Relaxed structures from a DFT study of C substituting for Si at the coincidence interface of B20 CoSi(001) with O-terminated α-quartz SiO2(0001)

They can include metastable forms and reference structures, such as a clean host or a free molecule. Learned potentials proposed many of the starting structures, and made any amorphous part.

A slab (CCo81O84Si115, net moment 16.1 μB), relaxed in r2SCAN with the first 53 atoms held:
281
Lattice="8.7644 0 0 -4.3822 17.5288 0 0 0 35.24" pbc="T T F"
Si 1.779 1.91 15.223
Si 1.935 6.838 15.227
Si 5.923 9.866 15.174
Si 1.665 12.05 15.224
Si -2.712 14.77 15.237
Si 5.79 0.029 15.268
Si 5.902 5.007 15.296
O 5.599 11.293 15.894
O 2.257 5.487 15.989
O 2.32 0.68 16.086
O -2.026 13.551 16.119
O 5.605 1.396 16.151
O 0.958 2.953 16.174
O -3.425 15.816 16.23
O 1.158 16.252 16.186
O 5.63 6.295 16.271
O 6.083 8.739 16.335
O 1.351 13.187 16.349
O 1.503 8 16.36
O 1.635 10.843 16.373
O 6.093 3.86 16.478
Si -2.283 12.115 17.011
Si 5.41 2.585 17.376
Si 5.689 7.503 17.513
Co 2.191 9.478 17.699
Si 1.246 11.928 17.727
Si 1.324 3.064 17.773
Si 1.353 16.142 17.834
Si -3.097 16.15 17.826
Co 2.169 0.791 17.932
Co 6.529 5.221 17.875
Co 2.159 5.287 17.875
Si 1.224 7.343 17.906
Co -2.199 9.685 18.043
Co 2.145 14.01 18.05
Co 6.538 0.801 18.093
Co -2.212 14.024 18.121
Si -0.047 0.686 18.599
Si -0.047 5.081 18.567
Si -0.059 9.455 18.641
Si 4.325 13.792 18.649
Co 3.506 2.916 18.703
Si 4.292 5.077 18.677
Si 4.324 9.534 18.676
Co -0.844 11.763 18.687
Si 4.316 0.619 18.761
Co 7.871 2.94 18.836
Co -0.959 7.318 18.767
Co 3.523 7.393 18.766
Si -0.055 13.936 18.759
Co 3.342 11.687 18.855
Co -0.933 16.084 18.909
Co 3.48 16.097 18.883
O 3.844 3.488 6.538
O -0.763 5.771 6.506
O 3.691 8.129 6.609
O -0.445 11.117 6.556
O -0.414 16.077 6.573
O 7.143 1.267 6.729
O 3.515 12.85 6.781
O 6.4 2.265 7.75
O 1.09 4.451 7.747
O 1.152 9.534 7.786
O 1.086 14.441 7.928
O 2.406 15.054 7.935
O 2.389 5.028 8.038
Si -0.181 5.533 7.993
Si 3.533 3.784 8.101
Si 3.534 8.799 8.07
O 2.459 10.097 8.08
Si -0.071 10.658 8.056
Si 3.467 13.756 8.113
Si -0.098 15.624 8.085
Si 7.652 1.362 8.266
O 4.855 14.468 8.53
O 0.303 1.997 8.614
O 4.869 9.467 8.674
O 0.433 6.813 8.755
O -1.31 9.949 8.801
O -1.334 14.918 8.842
O 2.896 2.533 8.914
O 4.761 4.419 8.932
O 7.418 4.908 8.925
O 0.47 11.815 9.041
O 0.448 16.808 9.042
O 3.006 7.641 9.073
O 7.362 0.179 9.31
O 2.986 12.825 9.347
Si 6.146 9.566 9.647
Si -2.713 14.601 9.601
Si 1.51 2.204 9.672
Si 6.117 4.528 9.795
Si 1.617 7.202 9.771
Si 1.659 12.229 10.037
Si 1.663 17.113 10.047
O 6.437 8.157 10.389
O -2.511 13.232 10.44
O 1.644 0.852 10.522
O 6.43 3.11 10.527
O 1.104 8.464 10.642
O 1.17 3.42 10.681
O -3.093 15.766 10.653
O 1.902 5.982 10.79
O 5.815 10.662 10.797
O 2.12 15.776 10.825
O 5.869 5.644 10.947
O 2.119 10.939 10.899
O 5.53 0.693 11.11
O 1.069 13.343 11.061
Si -2.835 12.093 11.518
Si -2.984 17.127 11.493
Si 1.473 4.68 11.626
Si 6.086 7.117 11.561
Si 1.507 9.652 11.633
Si 5.98 2.116 11.723
Si 1.545 14.668 11.844
O 4.733 7.599 12.31
O 4.553 12.429 12.31
O 0.129 10.05 12.371
O 4.409 17.28 12.364
O 4.732 2.749 12.515
O 0.103 4.942 12.45
O -1.693 17.078 12.462
O 2.692 4.415 12.647
O -1.656 12.009 12.642
O 0.274 15.272 12.62
O 7.237 1.895 12.721
O -1.485 7.053 12.67
O 2.618 9.187 12.702
O 2.721 14.29 12.891
Si 8.181 0.795 13.448
Si 3.839 8.402 13.372
Si -0.637 11.012 13.387
Si -0.649 16.325 13.415
Si 3.779 3.596 13.49
Si -0.538 6.01 13.469
Si 3.833 13.282 13.466
O 0.699 1.521 14.087
O 0.284 17.456 14.11
O 0.655 6.791 14.223
O 4.749 9.492 14.163
O 0.442 11.906 14.205
O 4.721 4.652 14.303
O 4.942 14.137 14.266
O -1.427 10.051 14.433
O 3.053 2.633 14.54
O 3.241 7.378 14.455
O 3.067 12.246 14.477
O -1.493 15.452 14.476
O 7.267 0.054 14.585
O 7.304 5.21 14.551
Co 1.251 2.031 20.027
Si 6.477 4.247 20.011
Si 2.148 4.276 20.02
Co 5.62 6.393 20.036
Si 2.136 8.647 20.028
Co 1.223 10.751 19.991
Co 5.622 2.048 20.091
Co 1.256 6.403 20.056
Si 6.48 8.625 20.068
Co 5.623 10.805 20.114
Si -2.29 12.988 20.091
Si 2.108 13.038 20.112
Co -3.17 15.183 20.119
Si -2.278 17.416 20.116
Si 2.131 17.416 20.129
Co 1.239 15.193 20.169
Si 3.479 2.076 20.889
Si 7.874 2.072 20.908
Si -0.892 6.436 20.86
Si 3.491 6.446 20.877
Si -0.915 10.826 20.856
Si 3.486 10.822 20.911
Si 3.486 15.209 20.948
Co 0.025 4.188 20.968
Co 4.376 4.191 20.952
Co 0.009 8.583 20.964
Co 4.382 8.58 20.976
Co 0.007 12.947 20.993
Co 4.357 12.952 21.031
Si -0.914 15.205 20.967
Co 0.008 17.354 21.05
Co 4.377 17.361 21.037
Co 2.179 5.114 22.218
Co 6.566 5.111 22.186
Co -2.214 9.494 22.225
Co 2.179 9.522 22.213
Co 2.174 0.761 22.256
Co 6.57 0.76 22.276
Si 1.307 2.881 22.311
Si 5.669 2.887 22.305
Si 1.309 7.247 22.268
Si 5.694 7.248 22.278
Si 1.29 11.632 22.302
Si 5.693 11.635 22.322
Co -2.224 13.877 22.254
Co 2.185 13.883 22.28
Si -3.088 16.029 22.333
Si 1.296 16.032 22.377
Si -0.071 5.083 23.09
Si 4.313 5.071 23.092
Co -0.939 7.313 23.131
Co 3.45 7.303 23.132
Si 4.327 9.445 23.119
Si -0.089 9.464 23.09
Si -0.085 13.839 23.123
Si -0.076 0.7 23.175
Si 4.282 0.691 23.195
Co 3.439 2.927 23.177
Co 7.799 2.952 23.161
Co -0.936 11.674 23.158
Co 3.412 11.706 23.192
Si 4.314 13.837 23.161
Co -0.964 16.108 23.182
Co 3.41 16.084 23.209
Co 5.606 2.013 24.432
Co 1.246 6.383 24.409
Co 5.637 6.379 24.415
Si 2.155 8.614 24.439
Co 1.274 10.73 24.414
Co -3.147 15.164 24.448
Co 1.252 2.016 24.47
Si 2.123 4.24 24.5
Si 6.512 4.259 24.528
Si 6.516 8.614 24.508
Co 5.631 10.757 24.463
Si -2.266 12.994 24.505
Co 1.28 15.113 24.475
Si 2.115 12.965 24.64
Si -2.271 17.375 24.637
Si 2.095 17.348 24.671
Si -0.919 15.158 25.212
Si 7.874 2.088 25.306
Co -0.005 4.232 25.335
Co 4.375 4.236 25.333
Si 3.524 6.447 25.311
Si -0.869 6.462 25.313
Co -0.002 8.618 25.293
Co 4.391 8.552 25.343
Si 3.505 10.83 25.347
Co -0.089 13.011 25.301
Si 3.476 2.072 25.35
Si -0.817 10.839 25.363
Co 4.403 12.931 25.375
Si 3.572 15.149 25.391
Co 4.319 17.389 25.35
Co -0.052 17.331 25.48
Co 2.23 9.469 26.547
Co 2.169 5.169 26.581
Co 6.563 5.208 26.617
Si 1.314 7.348 26.61
Co -2.174 9.507 26.609
Co -2.313 13.92 26.644
Co 6.487 0.966 26.667
Co 2.18 0.776 26.752
Co 2.298 13.803 26.779
Si 1.256 2.947 26.901
Si 5.668 7.304 26.944
Co 1.15 11.575 26.867
Si 5.701 11.603 26.912
Si 5.639 3.084 26.973
Co 2.531 16.286 27.023
Co 0.032 14.671 27.198
Co -3.732 16.024 27.273
Co 7.843 2.988 27.445
Si -1.5 16.226 27.395
Si -0.111 0.793 27.451
Si 4.385 0.979 27.5
Co 3.436 3.051 27.455
Si 4.31 5.184 27.519
Co 3.411 7.32 27.492
Co -0.825 7.363 27.498
Si 4.37 9.447 27.527
Si -0.017 9.518 27.523
Co 3.486 11.608 27.491
Si -0.736 12.574 27.519
Si -0.077 5.079 27.587
Si 4.394 13.737 27.616
C 1.556 15.12 27.835
Si 1.54 6.398 28.739
Si 1.998 10.401 28.732

A slab (Co81O84Si116, net moment 17.4 μB), relaxed in r2SCAN with the first 53 atoms held:
281
Lattice="8.7644 0 0 -4.3822 17.5288 0 0 0 35.24" pbc="T T F"
Si 1.779 1.91 15.223
Si 1.935 6.838 15.227
Si 5.923 9.866 15.174
Si 1.665 12.05 15.224
Si -2.712 14.77 15.237
Si 5.79 0.029 15.268
Si 5.902 5.007 15.296
O 5.599 11.293 15.894
O 2.257 5.487 15.989
O 2.32 0.68 16.086
O -2.026 13.551 16.119
O 5.605 1.396 16.151
O 0.958 2.953 16.174
O -3.425 15.816 16.23
O 1.158 16.252 16.186
O 5.63 6.295 16.271
O 6.083 8.739 16.335
O 1.351 13.187 16.349
O 1.503 8 16.36
O 1.635 10.843 16.373
O 6.093 3.86 16.478
Si -2.283 12.115 17.011
Si 5.41 2.585 17.376
Si 5.689 7.503 17.513
Co 2.191 9.478 17.699
Si 1.246 11.928 17.727
Si 1.324 3.064 17.773
Si 1.353 16.142 17.834
Si -3.097 16.15 17.826
Co 2.169 0.791 17.932
Co 6.529 5.221 17.875
Co 2.159 5.287 17.875
Si 1.224 7.343 17.906
Co -2.199 9.685 18.043
Co 2.145 14.01 18.05
Co 6.538 0.801 18.093
Co -2.212 14.024 18.121
Si -0.047 0.686 18.599
Si -0.047 5.081 18.567
Si -0.059 9.455 18.641
Si 4.325 13.792 18.649
Co 3.506 2.916 18.703
Si 4.292 5.077 18.677
Si 4.324 9.534 18.676
Co -0.844 11.763 18.687
Si 4.316 0.619 18.761
Co 7.871 2.94 18.836
Co -0.959 7.318 18.767
Co 3.523 7.393 18.766
Si -0.055 13.936 18.759
Co 3.342 11.687 18.855
Co -0.933 16.084 18.909
Co 3.48 16.097 18.883
O 3.841 3.486 6.536
O -0.758 5.768 6.504
O 3.691 8.127 6.611
O -0.452 11.112 6.557
O -0.418 16.077 6.574
O 7.141 1.266 6.729
O 3.516 12.85 6.783
O 6.397 2.264 7.749
O 1.088 4.449 7.753
O 1.15 9.534 7.787
O 1.084 14.44 7.926
O 2.405 15.054 7.935
O 2.389 5.028 8.035
Si -0.182 5.533 7.993
Si 3.532 3.784 8.1
Si 3.532 8.799 8.072
O 2.456 10.097 8.082
Si -0.074 10.658 8.057
Si 3.466 13.757 8.114
Si -0.1 15.623 8.086
Si 7.65 1.363 8.266
O 4.853 14.471 8.534
O 0.3 1.999 8.615
O 4.866 9.469 8.676
O 0.431 6.814 8.755
O -1.313 9.95 8.805
O -1.335 14.916 8.844
O 2.894 2.534 8.915
O 4.761 4.418 8.93
O 7.417 4.909 8.926
O 0.468 11.816 9.04
O 0.448 16.806 9.044
O 3.004 7.64 9.073
O 7.361 0.179 9.311
O 2.985 12.823 9.345
Si 6.143 9.565 9.65
Si -2.714 14.599 9.604
Si 1.508 2.201 9.672
Si 6.116 4.527 9.795
Si 1.615 7.201 9.771
Si 1.658 12.228 10.037
Si 1.663 17.112 10.048
O 6.435 8.153 10.387
O -2.513 13.225 10.435
O 1.642 0.844 10.515
O 6.429 3.109 10.526
O 1.104 8.461 10.645
O 1.17 3.412 10.687
O -3.09 15.758 10.662
O 1.9 5.977 10.786
O 5.813 10.656 10.804
O 2.121 15.775 10.827
O 5.866 5.642 10.948
O 2.117 10.938 10.898
O 5.529 0.692 11.111
O 1.069 13.343 11.061
Si -2.837 12.091 11.519
Si -2.983 17.125 11.494
Si 1.472 4.677 11.626
Si 6.084 7.115 11.561
Si 1.506 9.651 11.634
Si 5.979 2.115 11.723
Si 1.544 14.668 11.844
O 4.732 7.599 12.31
O 4.552 12.43 12.31
O 0.128 10.05 12.371
O 4.409 17.28 12.364
O 4.732 2.749 12.516
O 0.103 4.941 12.45
O -1.693 17.082 12.464
O 2.693 4.416 12.648
O -1.657 12.009 12.643
O 0.273 15.274 12.619
O 7.237 1.894 12.72
O -1.486 7.052 12.669
O 2.618 9.187 12.703
O 2.719 14.29 12.893
Si 8.181 0.795 13.448
Si 3.839 8.403 13.372
Si -0.638 11.012 13.387
Si -0.65 16.326 13.415
Si 3.779 3.596 13.49
Si -0.538 6.01 13.468
Si 3.832 13.283 13.467
O 0.699 1.521 14.087
O 0.284 17.456 14.11
O 0.655 6.791 14.223
O 4.75 9.492 14.163
O 0.442 11.906 14.204
O 4.721 4.652 14.303
O 4.941 14.137 14.267
O -1.427 10.051 14.434
O 3.053 2.634 14.54
O 3.241 7.379 14.456
O 3.068 12.245 14.478
O -1.494 15.452 14.475
O 7.267 0.054 14.585
O 7.304 5.21 14.551
Co 1.252 2.034 20.024
Si 6.476 4.248 20.008
Si 2.147 4.277 20.018
Co 5.62 6.395 20.034
Si 2.136 8.648 20.03
Co 1.223 10.751 19.994
Co 5.621 2.05 20.086
Co 1.256 6.405 20.055
Si 6.482 8.627 20.07
Co 5.626 10.805 20.118
Si -2.287 12.989 20.098
Si 2.11 13.036 20.115
Co -3.168 15.181 20.12
Si -2.28 17.413 20.116
Si 2.131 17.414 20.125
Co 1.239 15.19 20.169
Si 3.477 2.074 20.885
Si 7.875 2.071 20.901
Co 4.374 4.194 20.947
Si -0.891 6.439 20.859
Si 3.491 6.447 20.876
Si -0.913 10.83 20.863
Si 3.489 10.824 20.914
Si 3.489 15.205 20.947
Co 0.023 4.188 20.967
Co 0.009 8.587 20.969
Co 4.385 8.581 20.978
Co 0.008 12.946 20.999
Co 4.361 12.95 21.035
Si -0.916 15.204 20.968
Co 0.01 17.352 21.042
Co 4.375 17.357 21.032
Co 2.179 5.113 22.218
Co 6.566 5.114 22.182
Co -2.211 9.5 22.23
Co 2.181 9.522 22.214
Co 2.164 0.759 22.251
Co 6.571 0.762 22.269
Si 1.309 2.882 22.302
Si 5.667 2.892 22.29
Si 1.311 7.248 22.267
Si 5.694 7.25 22.278
Si 1.291 11.633 22.313
Si 5.701 11.643 22.337
Co -2.219 13.878 22.27
Co 2.192 13.883 22.28
Si -3.094 16.021 22.341
Si 1.295 16.032 22.37
Si -0.073 5.085 23.086
Si 4.312 5.068 23.092
Co -0.94 7.314 23.128
Co 3.452 7.301 23.131
Si 4.33 9.449 23.123
Si -0.09 9.47 23.101
Si -0.077 13.842 23.131
Si -0.073 0.694 23.166
Si 4.271 0.692 23.173
Co 3.439 2.929 23.17
Co 7.79 2.953 23.154
Co -0.932 11.683 23.183
Co 3.419 11.704 23.19
Si 4.324 13.833 23.172
Co -0.973 16.106 23.183
Co 3.422 16.077 23.204
Co 5.602 2.011 24.413
Co 1.248 6.378 24.406
Co 5.636 6.375 24.412
Si 2.156 8.604 24.438
Co 1.282 10.722 24.421
Co 1.236 2.019 24.456
Si 2.121 4.236 24.494
Si 6.509 4.263 24.527
Si 6.525 8.62 24.512
Co 5.638 10.759 24.471
Co 1.295 15.129 24.468
Co -3.154 15.155 24.49
Si -2.238 12.995 24.571
Si 2.141 12.964 24.634
Si -2.291 17.381 24.615
Si 2.102 17.386 24.602
Si -0.932 15.155 25.202
Si 3.469 2.074 25.344
Si 7.874 2.108 25.3
Co -0.009 4.24 25.331
Co 4.376 4.22 25.34
Si 3.527 6.439 25.31
Si -0.872 6.46 25.309
Co 4.402 8.543 25.34
Co -0.001 8.604 25.291
Co -0.035 13.039 25.322
Si 3.516 10.824 25.357
Si -0.788 10.868 25.437
Co 4.409 12.943 25.4
Si 3.524 15.117 25.409
Co 4.304 17.385 25.365
Co -0.033 17.35 25.455
Co 2.244 9.432 26.541
Co 6.477 1 26.638
Co 2.173 5.157 26.578
Co 6.559 5.204 26.616
Si 1.31 7.335 26.616
Co -2.173 9.514 26.616
Co 2.139 0.794 26.707
Co 2.158 13.722 26.845
Co -2.207 13.921 26.774
Co 2.201 16.276 26.793
Si 1.25 2.963 26.889
Si 5.668 7.297 26.944
Co 1.134 11.483 26.861
Si 5.734 11.61 26.937
Si 5.626 3.084 27.015
Co 0.212 15.159 27.09
Co -3.919 16.028 27.331
Si -0.123 0.846 27.441
Co 7.837 3.013 27.448
Si -1.64 16.283 27.387
Si 4.363 0.894 27.501
Co 3.43 3.018 27.474
Si 4.305 5.168 27.528
Co 3.415 7.303 27.488
Co -0.831 7.356 27.491
Si 4.374 9.431 27.524
Si -0.041 9.504 27.526
Co 3.488 11.562 27.497
Si -0.073 5.094 27.585
Si -0.267 13.034 27.609
Si 4.428 13.632 27.632
Si 2.877 15.205 28.612
Si 1.582 6.373 28.743
Si 1.988 10.357 28.739
